Relaxed structures: amorphous Si52La31Ti17 oxide

A learned potential made each cell by melting and quenching, and DFT then relaxed it at 0 K.

A cell of the glass, with its volume free (La10O63Si18Ti6), relaxed in r2SCAN+rVV10:
97
Lattice="10.9943 0 0 0 10.9943 0 0 0 10.9943" pbc="T T T"
O 7.134 7.498 0.348
O 9.107 9.368 0.307
O 6.932 0.609 0.41
O 9.424 1.276 0.37
O 9.494 6.652 0.435
O 4.782 6.817 0.436
O 1.155 6.946 0.481
Si 6.274 6.149 0.597
O 5.258 9.529 0.713
O 4.454 1.116 0.802
O 0.896 1.899 0.789
Si 8.578 7.981 0.892
Si 5.589 0.046 1.188
Si 8.036 1.538 1.171
O 7.56 3.066 1.155
Ti 10.556 5.514 1.386
Si 1.478 7.469 1.993
O 6.625 5.476 2.066
Si 1.217 1.841 2.385
O 9.416 4.565 2.354
O 3.023 7.463 2.421
O 0.827 8.873 2.351
O 2.176 0.467 2.476
O 8.614 8.156 2.5
La 10.058 10.186 2.507
O 8.172 1.011 2.74
O 5.836 0.175 2.781
O 2.158 3.056 2.819
Ti 7.597 4.126 2.839
O 0.665 6.227 2.793
O 10.92 1.446 3.236
O 5.455 7.869 3.322
O 6.479 2.804 3.509
Si 3.93 8.168 3.566
Si 6.755 1.19 3.693
O 3.667 9.748 3.673
Si 2.845 0.086 3.945
O 3.355 4.975 4.305
La 7.321 7.358 4.397
O 3.677 1.369 4.512
Ti 2.856 3.193 4.573
O 7.892 5.047 4.607
O 9.881 10.076 4.896
O 9.066 2.876 5.025
O 9.791 7.397 5.03
O 3.376 7.472 4.964
O 1.699 10.828 5.069
O 6.684 0.755 5.212
La 0.723 6.027 5.233
O 1.296 3.361 5.314
Si 3.947 6.011 5.396
La 10.621 1.379 5.659
Si 8.711 4.226 5.775
O 5.473 5.926 5.802
Si 10.24 8.762 5.778
O 0.848 8.468 6.063
O 3.906 3.246 6.374
O 9.992 5.01 6.443
O 6.883 8.039 6.622
La 5.023 1.05 6.779
O 2.998 5.716 6.762
O 4.134 9.832 6.802
Ti 1.748 10.026 6.808
O 7.817 3.98 7.19
O 9.436 8.805 7.223
O 2.376 1.04 7.441
O 0.245 10.641 7.391
Si 3.282 4.253 7.489
O 8.961 1.448 7.557
Si 7.925 8.443 7.768
O 1.833 3.695 8.012
La 5.951 6.138 8.087
Si 8.094 2.638 8.187
O 2.442 9.039 8.41
Si 4.047 9.489 8.382
Si 1.959 2.139 8.539
O 6.586 2.209 8.622
O 8.09 7.014 8.602
O 4.354 4.47 8.668
O 7.554 9.683 8.692
O 0.51 7.045 8.786
La 9.85 5.589 8.908
O 0.475 1.797 9.211
O 4.865 8.241 9.195
La 9.54 10.605 9.203
O 4.345 10.822 9.212
O 9.063 3.223 9.42
O 3.045 2.181 9.733
Ti 1.357 8.138 9.917
O 0.573 9.686 10.247
La 5.253 2.915 10.381
O 6.409 5.077 10.399
Ti 10.566 2.609 10.595
La 2.537 0.132 10.887
Si 4.554 8.319 10.874
O 2.992 8.71 10.899
O 10.94 4.354 10.95

A cell of the glass, with its volume free (La10O63Si18Ti6), relaxed in r2SCAN+rVV10:
97
Lattice="11.0779 0 0 0 11.0779 0 0 0 11.0779" pbc="T T T"
O 1.567 4.255 0.139
La 2.633 9.859 0.07
Si 11.067 4.572 0.163
O 10.817 8.705 0.267
La 3.56 5.466 0.539
O 2.072 7.424 0.487
O 10.774 6.108 0.588
O 3.879 3.006 0.662
O 7.733 5.149 0.738
Si 6.348 8.812 0.77
Ti 4.63 1.443 0.916
O 10.308 3.472 1.076
O 4.726 8.729 1.098
O 0.778 0.286 1.193
O 6.614 1.365 1.292
Ti 10.541 10.173 1.358
O 3.337 0.57 1.699
La 1.601 2.392 1.847
O 5.396 5.254 2.08
Si 6.958 4.978 2.189
O 8.974 10.588 2.198
O 6.822 8.698 2.333
O 7.499 3.406 2.49
Si 6.714 2.019 2.763
O 0.323 9.289 2.818
O 1.14 4.741 3.017
O 5.134 2.194 3.056
Ti 4.841 9.113 3.056
Ti 7.603 10.15 3.335
O 7.646 5.7 3.44
O 2.958 9.248 3.485
O 5.645 10.566 3.498
O 0.053 2.252 3.621
La 9.878 4.387 3.685
O 7.583 1.145 3.824
Si 1.384 9.629 3.936
O 3.12 3.524 3.952
Si 2.107 4.816 4.297
O 3.046 6.194 4.258
O 1.253 0.069 4.494
Si 4.385 2.637 4.47
O 4.954 7.916 4.466
Si 0.157 1.232 4.846
O 8.007 9.415 4.802
O 10.028 6.144 4.959
O 9.777 0.548 5.101
Ti 3.133 7.805 5.082
O 3.829 1.292 5.16
La 6.085 5.845 5.197
O 1.415 8.63 5.245
Si 8.423 1.442 5.286
O 5.508 3.447 5.266
O 8.58 3.027 5.385
O 1.496 4.763 5.758
O 0.528 2.029 6.194
Si 9.387 6.563 6.344
O 7.766 6.759 6.381
O 7.547 0.773 6.455
O 4.142 9.5 6.541
Ti 3.733 0.308 6.701
O 3.053 7.317 6.891
O 9.963 7.934 6.966
La 7.957 9.422 7.149
O 2.004 0.338 7.386
O 5.562 4.891 7.448
O 9.807 5.3 7.397
La 6.515 2.638 7.512
Si 1.153 1.735 7.669
O 4.696 1.222 7.753
Si 4.055 8.41 7.784
La 0.819 8.903 7.757
La 1.518 5.098 8.004
O 5.297 7.393 8.107
O 2.032 2.947 8.181
O 9.863 10.249 8.235
O 6.103 9.936 8.537
Si 5.046 5.835 8.619
O 10.984 1.504 8.724
Si 9.22 4.848 8.829
O 8.224 3.593 8.963
O 3.192 8.946 8.997
O 3.553 5.619 9.188
Si 10.603 0.045 9.377
O 0.654 7.115 9.352
O 6.902 1.245 9.544
O 8.48 6.149 9.488
O 0.935 10.369 9.629
O 10.562 4.421 9.669
Si 6.065 10.941 9.778
O 5.898 5.536 10.01
O 4.607 0.28 10.463
Si 7.308 6.114 10.584
O 9.721 0.259 10.717
La 8.502 2.17 10.969
Si 0.546 7.341 10.97
O 6.989 7.593 11.052
O 6.772 10.131 11.059

A cell of the glass, with its volume free (La10O63Si18Ti6), relaxed in r2SCAN+rVV10:
97
Lattice="10.8604 0 0 0 10.8604 0 0 0 10.8604" pbc="T T T"
Si 2.516 9.546 0.061
Ti 1.101 1.538 0.276
Si 4.067 3.692 0.426
O 6.63 6.027 0.492
O 6.209 0.686 0.743
O 10.395 6.338 0.699
O 3.959 9.946 0.693
O 2.637 4.277 0.931
O 10.468 0.273 1.015
O 10.724 2.662 1.163
La 9.873 8.548 1.233
O 1.711 8.756 1.194
O 5.372 8.097 1.267
O 2.237 1.475 1.72
O 5.072 3.633 1.701
La 9.351 4.64 1.719
Si 6.355 6.937 1.843
Si 9.983 1.455 2.044
Si 4.76 9.518 2.142
O 2.266 6.655 2.244
O 8.51 2.041 2.278
Si 2.162 5.076 2.317
O 7.753 7.461 2.419
O 4.286 0.236 2.825
O 0.767 4.518 2.848
O 6.264 9.719 2.813
O 5.617 5.901 2.896
Si 2.016 8.204 2.858
Si 2.73 0.648 3.048
Si 4.886 4.48 3.086
O 3.729 8.592 3.087
O 0.386 8.312 3.249
La 6.66 1.13 3.262
O 9.098 9.728 3.265
O 1.856 10.16 3.314
O 3.309 4.584 3.419
O 10.723 1.178 3.484
O 9.104 5.215 3.879
Ti 7.567 8.874 4.048
Ti 10.838 10.112 3.981
O 5.541 3.458 4.141
O 2.587 1.512 4.436
O 2.353 7.619 4.711
La 0.873 3.219 4.772
O 5.884 7.965 4.812
Si 9.316 6.139 5.142
Ti 4.196 8.415 5.105
O 7.372 10.334 5.052
O 8.438 7.508 5.21
O 0.017 6.428 5.459
O 4.21 10.192 5.455
O 6.998 2.161 5.636
O 0.148 10.126 5.676
O 9.746 2.763 5.758
Si 5.776 3.167 5.758
Si 1.56 6.714 5.849
Ti 3.365 0.811 6.135
O 2.204 5.238 6.082
O 4.535 2.254 6.397
O 5.573 4.553 6.549
O 8.784 5.215 6.457
O 4.165 7.466 6.757
Si 9.282 3.722 6.92
O 1.819 2.531 7.01
La 6.727 7.008 6.997
La 7.652 0.386 7.174
O 1.566 7.623 7.244
O 2.785 0.096 7.563
La 3.491 4.1 7.7
O 6.57 9.15 7.791
O 10.669 3.928 7.86
O 8.166 3.117 7.969
O 9.2 9.742 7.987
La 0.697 9.967 7.993
Si 0.677 2.514 8.209
O 10.597 1.246 8.287
Ti 3.183 7.388 8.344
O 8.742 7.099 8.447
O 6.813 5.123 8.938
O 2.506 5.878 8.922
O 6.037 0.855 8.987
Si 9.017 8.562 9.065
O 5.148 7.082 9.206
Si 7.807 3.877 9.38
La 10.792 6.014 9.385
O 2.863 8.734 9.54
O 1.433 2.745 9.655
O 10.572 8.421 9.681
La 5.879 9.465 9.903
Si 5.786 5.823 9.985
O 9.096 4.425 10.118
O 4.567 4.782 10.186
O 6.918 2.944 10.345
O 1.688 10.806 10.325
Si 5.892 1.662 10.385
O 8.097 8.908 10.364
O 4.323 2.308 10.473

A cell of the glass, with its volume free (La10O63Si18Ti6), relaxed in r2SCAN+rVV10:
97
Lattice="10.8215 0 0 0 10.8215 0 0 0 10.8215" pbc="T T T"
La 0.99 3.213 0.026
O 9.228 5.495 0.086
O 7.573 2.792 0.27
O 4.174 9.211 0.261
Si 5.207 5.685 0.366
Si 2.368 6.57 0.463
O 7.258 9.407 0.823
O 1.569 5.305 0.913
O 3.941 6.445 1.034
La 0.103 9.583 1.054
O 3.034 2.082 1.249
La 5.441 2.188 1.225
O 2.066 7.947 1.325
O 5.664 4.676 1.539
Si 3.352 8.995 1.586
O 0.566 1.086 1.725
La 8.159 4.719 1.857
O 2.479 10.329 2.006
Si 2.139 1.095 2.139
O 9.105 8.076 2.107
O 10.475 3.613 2.281
Si 7.983 9.271 2.27
O 5.313 0.127 2.396
O 8.86 10.608 2.516
O 4.073 8.522 3.016
O 10.035 6.036 3.105
O 7.404 2.575 3.228
O 0.433 8.741 3.23
O 6.814 8.852 3.321
O 6.866 6.057 3.4
Si 0.001 4.638 3.489
La 4.407 5.954 3.494
Si 10.087 7.665 3.56
La 9.825 1.545 3.653
O 2.205 1.564 3.715
Ti 5.303 9.913 3.725
O 4.854 2.347 3.892
O 1.547 5.102 3.896
Si 6.427 2.104 4.413
O 8.89 8.076 4.622
O 6.627 0.48 4.722
Si 3.527 1.654 4.714
O 10.113 3.887 4.741
Ti 7.204 7.056 4.846
O 3.931 0.058 4.865
O 0.302 7.104 5.115
Si 1.498 6.018 5.295
O 2.899 6.827 5.345
O 5.393 6.6 5.366
O 10.658 10.347 5.514
La 1.97 9.328 5.57
O 6.6 2.852 5.832
O 6.144 8.868 5.825
O 3.232 2.666 5.892
O 9.131 1.564 5.97
O 8.087 6.082 6.035
Ti 6.734 10.392 6.391
O 1.231 5.027 6.523
Si 9.713 0.212 6.626
Ti 4.427 7.089 6.886
La 9.57 7.739 6.885
La 9.471 3.783 7.026
O 8.457 10.01 6.972
O 2.169 0.137 7.22
O 0.835 2.478 7.262
Ti 2.31 3.725 7.332
O 3.691 8.638 7.271
O 5.648 0.582 7.432
O 3.863 5.291 7.415
Ti 6.143 2.45 7.574
O 0.963 8.101 7.591
O 10.472 0.339 8.054
Si 1.131 1.06 8.063
O 6.385 4.311 8.065
O 5.711 7.01 8.23
O 4.397 2.886 8.269
O 9.948 5.7 8.302
O 7.746 2.167 8.4
Si 4.83 4.476 8.442
O 2.074 4.068 8.99
La 3.713 10.455 9.105
O 8.242 7.357 9.151
Si 1.223 8.058 9.173
O 6.505 9.233 9.266
Si 6.656 7.599 9.379
O 1.832 1.294 9.491
O 9.866 2.663 9.701
Si 9.522 6.415 9.676
O 2.329 6.954 9.697
Si 8.412 2.038 9.915
O 1.545 9.47 9.858
O 4.611 4.82 9.998
O 10.623 7.628 9.977
O 8.347 0.387 10.178
O 5.741 0.62 10.369
Si 6.947 10.369 10.39
O 6.326 6.77 10.763
